Relaxed structures: P-6m2 WN(10-12) on Pm-3m SrTiO3(100)

2 cells of WN(10-12) on 2 of SrTiO3(100), with [10-1-1] along [011]; the film is strained by −3.0% and −3.4% in the plane and +3.6% along its normal. The learned potential PET-MAD placed the film on the substrate, for up to three pairs of terminations. DFT then relaxed up to 6 Å on each side of the interface, with the rest of the substrate held and the rest of the film rigid, and the same atoms of each slab alone.

The strained slab of P-6m2 WN(10-12) alone (20 N and 20 W atoms), relaxed in r2SCAN+rVV10:
40
Lattice="3.902 3.902 0 -3.902 3.902 0 0 0 25.6" pbc="T T F"
W 2.017 3.984 6.805
W 0.066 5.935 6.805
N 0.139 0.158 7.521
N -1.812 2.109 7.521
W 1.55 1.57 7.891
W -0.401 3.521 7.891
N 1.52 3.49 8.746
N -0.431 5.441 8.746
W -0.895 1.075 9.189
W -2.845 3.026 9.189
N 1.047 1.065 10.054
N -0.904 3.016 10.054
W 2.508 2.526 10.467
W 0.557 4.477 10.467
N 2.51 4.479 11.289
N 0.559 6.431 11.289
W 0.08 2.05 11.767
W -1.871 4.002 11.767
N 2.026 2.046 12.636
N 0.075 3.997 12.636
W 3.496 3.514 13.054
W 1.545 5.465 13.054
N -0.406 1.563 13.925
N -2.357 3.514 13.925
W 1.067 3.038 14.349
W -0.884 4.989 14.349
N 3.006 3.027 15.251
N 1.055 4.978 15.251
W 0.554 0.575 15.585
W -1.397 2.526 15.585
N 0.563 2.533 16.401
N -1.388 4.484 16.401
W 2.043 4.018 16.954
W 0.092 5.969 16.954
N 0.077 0.102 17.594
N -1.874 2.053 17.594
W 1.501 1.528 18.05
W -0.45 3.479 18.05
N 1.349 3.33 18.788
N -0.602 5.281 18.788

The interface (20 N, 30 O, 10 Sr, 10 Ti and 20 W atoms), relaxed in r2SCAN+rVV10:
90
Lattice="3.902 3.902 0 -3.902 3.902 0 0 0 46.08" pbc="T T F"
O 0.046 1.98 7.09
O -1.913 3.937 7.084
O 1.989 3.937 7.084
O 0.046 5.881 7.09
Ti 1.89 1.905 7.178
Ti 1.89 5.806 7.178
Sr -0.035 3.886 8.918
Sr 3.867 3.886 8.918
O -1.932 1.957 9.018
O -1.932 5.859 9.018
Ti 1.908 1.948 10.986
O 0.022 1.952 10.968
O -1.923 3.902 10.969
O 1.979 3.902 10.969
Ti 1.908 5.85 10.986
O 0.022 5.854 10.968
Sr 0 0 12.908
O -1.951 1.951 12.908
O 1.951 1.951 12.908
Sr 0 3.902 12.908
Ti -1.951 1.951 14.859
O 0 1.951 14.859
Ti 1.951 1.951 14.859
O -1.951 3.902 14.859
O 1.951 3.902 14.859
O 0 5.853 14.859
Sr 0 0 16.81
O -1.951 1.951 16.81
O 1.951 1.951 16.81
Sr 0 3.902 16.81
Ti -1.951 1.951 18.761
O 0 1.951 18.761
Ti 1.951 1.951 18.761
O -1.951 3.902 18.761
O 1.951 3.902 18.761
O 0 5.853 18.761
Sr 0.001 0.002 20.65
O 1.96 1.96 20.75
Sr -0.009 3.893 20.656
O 1.933 5.836 20.756
Ti 1.969 1.97 22.641
Ti 1.928 5.831 22.618
O -0.018 1.955 22.727
O -1.947 3.884 22.728
O 1.957 3.909 22.756
O 0.006 5.859 22.757
Sr 0.13 0.132 24.43
Sr -0.077 3.826 24.475
O 1.922 1.924 24.688
O 1.871 5.77 24.992
W -1.377 6.421 26.387
W 1.421 5.355 26.834
N -0.616 1.394 27.853
N -2.519 3.292 27.856
W 0.825 2.805 28.136
W -1.104 4.731 28.133
N 0.807 4.717 28.935
N 2.753 2.759 29.066
W 0.296 0.306 29.338
W -1.633 2.275 29.435
N 0.278 2.242 30.3
N -1.667 4.188 30.3
W 1.738 3.694 30.686
W -0.215 5.647 30.686
N 1.72 5.629 31.475
N 3.681 3.689 31.567
W 1.243 1.251 31.954
W -0.709 3.2 32.019
N 1.237 3.197 32.856
N -0.714 5.148 32.856
W 2.708 4.665 33.274
W 0.757 6.616 33.274
N 0.756 0.763 34.145
N -1.195 2.714 34.145
W 2.229 2.238 34.569
W 0.278 4.189 34.569
N 2.218 4.178 35.471
N 0.267 6.128 35.471
W -0.235 1.726 35.805
W -2.186 3.677 35.805
N 1.725 1.733 36.621
N -0.226 3.684 36.621
W 3.205 3.218 37.174
W 1.254 5.169 37.174
N -0.711 1.253 37.814
N -2.662 3.204 37.814
W 0.712 2.679 38.27
W -1.239 4.63 38.27
N 2.511 2.53 39.008
N 0.561 4.481 39.008
